Relaxed crystal structures

Rb3BAs2 (C2/c), relaxed in HSEsol:
{"group": "C2/c", "cell": {"a": 9.678, "b": 9.376, "c": 9.527, "beta": 110.84}, "sites": [["Rb", "4e", 0, 0.1496, 0.25], ["Rb", "8f", 0.2049, 0.4463, -0.0181], ["B", "4e", 0, 0.7835, 0.25], ["As", "8f", 0.1272, 0.2202, 0.6423]]}

RbZnAs (P63/mmc), relaxed in HSEsol:
{"group": "P6_3/mmc", "cell": {"a": 4.211, "c": 10.822}, "sites": [["Rb", "2a", 0, 0, 0], ["Zn", "2c", "1/3", "2/3", 0.25], ["As", "2d", "1/3", "2/3", 0.75]]}

RbCdAs (P63/mmc), relaxed in HSEsol:
{"group": "P6_3/mmc", "cell": {"a": 4.508, "c": 10.675}, "sites": [["Rb", "2a", 0, 0, 0], ["Cd", "2c", "1/3", "2/3", 0.25], ["As", "2d", "1/3", "2/3", 0.75]]}

Rb2AuAs (Cmcm), relaxed in HSEsol:
{"group": "Cmcm", "cell": {"a": 10.381, "b": 7.654, "c": 6.447}, "sites": [["Rb", "8g", 0.1703, 0.6528, 0.25], ["Au", "4a", 0, 0, 0], ["As", "4c", 0, 0.2461, 0.25]]}

RbAu2As (I41/amd), relaxed in HSEsol:
{"group": "I4_1/amd", "origin": 2, "cell": {"a": 5.864, "c": 15.392}, "sites": [["Rb", "4b", 0, 0.25, 0.375], ["Au", "8c", 0, 0, 0], ["As", "4a", 0, 0.75, 0.125]]}

RbAg2As (I41/amd), relaxed in HSEsol:
{"group": "I4_1/amd", "origin": 2, "cell": {"a": 5.717, "c": 15.965}, "sites": [["Rb", "4b", 0, 0.25, 0.375], ["Ag", "8c", 0, 0, 0], ["As", "4a", 0, 0.75, 0.125]]}

RbHgAs (P63/mmc), relaxed in HSEsol:
{"group": "P6_3/mmc", "cell": {"a": 4.526, "c": 10.648}, "sites": [["Rb", "2a", 0, 0, 0], ["Hg", "2c", "1/3", "2/3", 0.25], ["As", "2d", "1/3", "2/3", 0.75]]}

RbCdAs (P-6m2), relaxed in HSEsol:
{"group": "P-6m2", "cell": {"a": 4.496, "c": 5.415}, "sites": [["Rb", "1a", 0, 0, 0], ["Cd", "1d", "1/3", "2/3", 0.5], ["As", "1f", "2/3", "1/3", 0.5]]}

RbCdAs (P4/nmm), relaxed in HSEsol:
{"group": "P4/nmm", "origin": 2, "cell": {"a": 4.571, "c": 8.201}, "sites": [["Rb", "2c", 0.25, 0.25, 0.6511], ["Cd", "2a", 0.75, 0.25, 0], ["As", "2c", 0.25, 0.25, 0.1937]]}

RbCdAs (Cmcm), relaxed in HSEsol:
{"group": "Cmcm", "cell": {"a": 4.494, "b": 18.481, "c": 4.55}, "sites": [["Rb", "4c", 0, 0.0939, 0.25], ["Cd", "4c", 0, 0.7499, 0.25], ["As", "4c", 0, 0.3372, 0.25]]}
